Relaxed structures: Fm-3m Au(111) on Fm-3m Na2Se(111)

19 cells of Au(111) on 7 of Na2Se(111), with [2-53] along [2-31]; the film is strained by −0.6% and −0.6% in the plane and +0.8% along its normal. The learned potential PET-MAD placed the film on the substrate, for up to three pairs of terminations. DFT then relaxed up to 6 Å on each side of the interface, with the rest of the substrate held and the rest of the film rigid, and the same atoms of each slab alone.

The interface (Au95Na70Se35), relaxed in r2SCAN+rVV10:
200
Lattice="-2.3814 12.374 0 -9.5255 -8.2494 0 0 0 43.2" pbc="T T F"
Na -9.521 -2.748 6.801
Na -4.759 -2.748 6.801
Na -7.14 1.377 6.801
Na -2.377 1.377 6.801
Na -9.521 5.501 6.801
Na -4.759 5.501 6.801
Na -2.377 9.626 6.801
Se -9.519 -5.498 7.673
Se -7.138 -1.374 7.673
Se -2.375 -1.374 7.673
Se -9.519 2.751 7.673
Se -4.756 2.751 7.673
Se -7.138 6.876 7.673
Se -2.375 6.876 7.673
Na -7.134 -4.118 8.695
Na -9.516 0.006 8.695
Na -4.753 0.006 8.695
Na -11.897 4.131 8.695
Na -7.134 4.131 8.695
Na -2.372 4.131 8.695
Na -4.753 8.256 8.695
Na -9.531 -5.502 10.621
Na -7.149 -1.378 10.621
Na -2.387 -1.378 10.621
Na -9.531 2.747 10.621
Na -4.768 2.747 10.621
Na -7.149 6.872 10.621
Na -2.387 6.872 10.621
Se -7.144 -4.125 11.596
Se -9.526 0 11.596
Se -4.763 0 11.596
Se 0 0 11.596
Se -7.144 4.125 11.596
Se -2.381 4.125 11.596
Se -4.763 8.249 11.596
Na -9.525 -2.75 12.568
Na -4.763 -2.75 12.568
Na -7.144 1.375 12.568
Na -2.381 1.375 12.568
Na -9.526 5.5 12.568
Na -4.763 5.5 12.568
Na -2.381 9.624 12.568
Na -7.144 -4.125 14.513
Na -9.526 0 14.513
Na -4.763 0 14.513
Na 0 0 14.513
Na -7.144 4.125 14.513
Na -2.381 4.125 14.513
Na -4.763 8.249 14.513
Se -9.525 -2.75 15.485
Se -4.763 -2.75 15.485
Se -7.144 1.375 15.485
Se -2.381 1.375 15.485
Se -9.526 5.5 15.485
Se -4.763 5.5 15.485
Se -2.381 9.624 15.485
Na -9.526 -5.5 16.457
Na -7.144 -1.375 16.457
Na -2.381 -1.375 16.457
Na -9.526 2.75 16.457
Na -4.763 2.75 16.457
Na -7.144 6.875 16.457
Na -2.381 6.875 16.457
Na -9.525 -2.75 18.401
Na -4.763 -2.75 18.401
Na -7.144 1.375 18.401
Na -2.381 1.375 18.401
Na -9.526 5.5 18.401
Na -4.763 5.5 18.401
Na -2.381 9.624 18.401
Se -9.526 -5.5 19.374
Se -7.144 -1.375 19.374
Se -2.381 -1.375 19.374
Se -9.526 2.75 19.374
Se -4.763 2.75 19.374
Se -7.144 6.875 19.374
Se -2.381 6.875 19.374
Na -7.139 -4.125 20.341
Na -9.529 -0.004 20.345
Na -4.765 0.004 20.337
Na -7.142 4.125 20.347
Na -2.384 4.127 20.343
Na -4.762 8.248 20.343
Na 0 0.002 20.359
Na -9.537 -5.482 22.331
Na -7.146 -1.374 22.308
Na -2.392 -1.384 22.331
Na -9.51 2.747 22.339
Na -4.769 2.766 22.303
Na -7.126 6.881 22.307
Na -2.387 6.86 22.305
Se -4.773 0.002 23.239
Se -7.134 -4.117 23.256
Se -9.526 -0.01 23.269
Se -7.142 4.123 23.277
Se -2.383 4.127 23.256
Se -4.762 8.255 23.257
Se -0.002 0.009 23.425
Na -4.766 -2.748 24.148
Na -7.123 1.379 24.145
Na -2.457 1.371 24.142
Na -9.498 5.56 24.127
Na -2.35 9.567 24.14
Na -9.531 -2.754 24.153
Na -4.759 5.512 24.177
Au -9.534 -8.109 26.375
Au -6.16 -4.415 26.608
Au -10.411 -0.502 26.598
Au -4.897 1.233 26.636
Au -7.031 3.207 26.629
Au -8.909 -5.279 26.686
Au -2.774 -0.719 26.697
Au -9.786 2.315 26.692
Au -4.275 4.037 26.749
Au -1.532 4.92 26.686
Au -6.415 6.024 26.73
Au -3.631 6.882 26.717
Au -5.762 8.821 26.689
Au -8.269 -2.459 26.785
Au -5.534 -1.575 26.758
Au -7.667 0.354 26.797
Au -2.123 2.11 26.84
Au -9.165 5.124 26.863
Au -3.037 9.714 26.853
Au -8.438 -6.881 29.107
Au -7.756 -4.073 29.125
Au -5.015 -3.196 29.097
Au -9.908 -2.087 29.106
Au -4.377 -0.347 29.126
Au -1.597 0.473 29.096
Au -9.296 0.721 29.128
Au -6.501 1.604 29.101
Au -3.763 2.448 29.145
Au -11.386 2.718 29.106
Au -0.986 3.351 29.14
Au -8.625 3.519 29.138
Au -5.899 4.417 29.12
Au -3.132 5.276 29.127
Au -8.018 6.384 29.14
Au -5.251 7.236 29.128
Au -2.487 8.097 29.131
Au -4.659 10.057 29.149
Au -7.136 -1.232 29.161
Au -7.277 -5.651 31.491
Au -9.407 -3.697 31.491
Au -6.65 -2.829 31.491
Au -3.893 -1.961 31.491
Au -8.781 -0.875 31.491
Au -6.023 -0.007 31.491
Au -3.266 0.861 31.491
Au -10.911 1.079 31.491
Au -0.509 1.73 31.491
Au -8.154 1.947 31.491
Au -5.397 2.815 31.491
Au -2.639 3.684 31.491
Au -10.285 3.901 31.491
Au -7.527 4.769 31.491
Au -4.77 5.637 31.491
Au -2.013 6.506 31.491
Au -6.901 7.591 31.491
Au -4.143 8.46 31.491
Au -3.517 11.282 31.491
Au -9.527 -8.113 33.885
Au -8.901 -5.291 33.885
Au -6.143 -4.423 33.885
Au -8.274 -2.469 33.885
Au -5.517 -1.601 33.885
Au -2.759 -0.732 33.885
Au -10.405 -0.515 33.885
Au -7.647 0.353 33.885
Au -4.89 1.222 33.885
Au -2.132 2.09 33.885
Au -9.778 2.307 33.885
Au -7.021 3.175 33.885
Au -4.263 4.044 33.885
Au -1.506 4.912 33.885
Au -9.151 5.129 33.885
Au -6.394 5.997 33.885
Au -3.637 6.866 33.885
Au -5.767 8.82 33.885
Au -3.01 9.688 33.885
Au -8.399 -6.882 36.337
Au -7.772 -4.059 36.337
Au -5.014 -3.191 36.337
Au -9.903 -2.106 36.337
Au -7.145 -1.237 36.337
Au -4.388 -0.369 36.337
Au -1.631 0.499 36.337
Au -9.276 0.717 36.337
Au -6.519 1.585 36.337
Au -3.761 2.453 36.337
Au -11.407 2.67 36.337
Au -1.004 3.322 36.337
Au -8.649 3.539 36.337
Au -5.892 4.407 36.337
Au -3.135 5.276 36.337
Au -8.023 6.361 36.337
Au -5.265 7.229 36.337
Au -2.508 8.098 36.337
Au -4.638 10.051 36.337

The strained slab of Fm-3m Au(111) alone (Au95), relaxed in r2SCAN+rVV10:
95
Lattice="-2.3814 12.374 0 -9.5255 -8.2494 0 0 0 23.04" pbc="T T F"
Au -9.526 -8.087 6.758
Au -8.899 -5.265 6.758
Au -6.142 -4.396 6.758
Au -8.273 -2.442 6.757
Au -5.515 -1.574 6.758
Au -2.758 -0.706 6.758
Au -10.403 -0.489 6.757
Au -7.646 0.38 6.757
Au -4.889 1.248 6.758
Au -2.131 2.117 6.758
Au -9.777 2.334 6.757
Au -7.019 3.202 6.758
Au -4.262 4.071 6.758
Au -1.504 4.939 6.758
Au -9.15 5.156 6.758
Au -6.393 6.025 6.758
Au -3.635 6.893 6.757
Au -5.766 8.847 6.758
Au -3.008 9.715 6.757
Au -8.39 -6.855 9.162
Au -7.764 -4.033 9.162
Au -5.006 -3.165 9.162
Au -9.894 -2.079 9.162
Au -7.137 -1.211 9.162
Au -4.379 -0.343 9.162
Au -1.622 0.525 9.162
Au -9.268 0.743 9.162
Au -6.51 1.61 9.162
Au -3.753 2.479 9.162
Au -11.398 2.696 9.162
Au -0.995 3.348 9.162
Au -8.641 3.565 9.162
Au -5.884 4.433 9.162
Au -3.126 5.301 9.162
Au -8.014 6.387 9.162
Au -5.257 7.255 9.162
Au -2.5 8.123 9.162
Au -4.63 10.077 9.162
Au -7.275 -5.629 11.524
Au -9.405 -3.675 11.524
Au -6.648 -2.807 11.524
Au -3.891 -1.938 11.524
Au -8.779 -0.853 11.524
Au -6.021 0.016 11.524
Au -3.264 0.884 11.524
Au -10.909 1.101 11.524
Au -0.507 1.752 11.524
Au -8.152 1.969 11.524
Au -5.395 2.838 11.524
Au -2.637 3.706 11.524
Au -10.283 3.923 11.524
Au -7.525 4.792 11.524
Au -4.768 5.66 11.524
Au -2.011 6.528 11.524
Au -6.899 7.614 11.524
Au -4.141 8.482 11.524
Au -3.515 11.304 11.524
Au -9.525 -8.091 13.918
Au -8.899 -5.269 13.918
Au -6.141 -4.4 13.918
Au -8.272 -2.447 13.918
Au -5.515 -1.578 13.918
Au -2.757 -0.71 13.918
Au -10.403 -0.493 13.918
Au -7.645 0.376 13.918
Au -4.888 1.244 13.918
Au -2.131 2.112 13.918
Au -9.776 2.329 13.918
Au -7.019 3.198 13.918
Au -4.261 4.066 13.918
Au -1.504 4.934 13.918
Au -9.149 5.151 13.918
Au -6.392 6.02 13.918
Au -3.635 6.888 13.918
Au -5.765 8.842 13.918
Au -3.008 9.71 13.918
Au -8.397 -6.859 16.37
Au -7.77 -4.037 16.37
Au -5.013 -3.169 16.37
Au -9.901 -2.083 16.37
Au -7.143 -1.215 16.37
Au -4.386 -0.346 16.37
Au -1.629 0.522 16.37
Au -9.274 0.739 16.37
Au -6.517 1.607 16.37
Au -3.759 2.476 16.37
Au -11.405 2.693 16.37
Au -1.002 3.344 16.37
Au -8.647 3.561 16.37
Au -5.89 4.43 16.37
Au -3.133 5.298 16.37
Au -8.021 6.383 16.37
Au -5.263 7.252 16.37
Au -2.506 8.12 16.37
Au -4.637 10.074 16.37
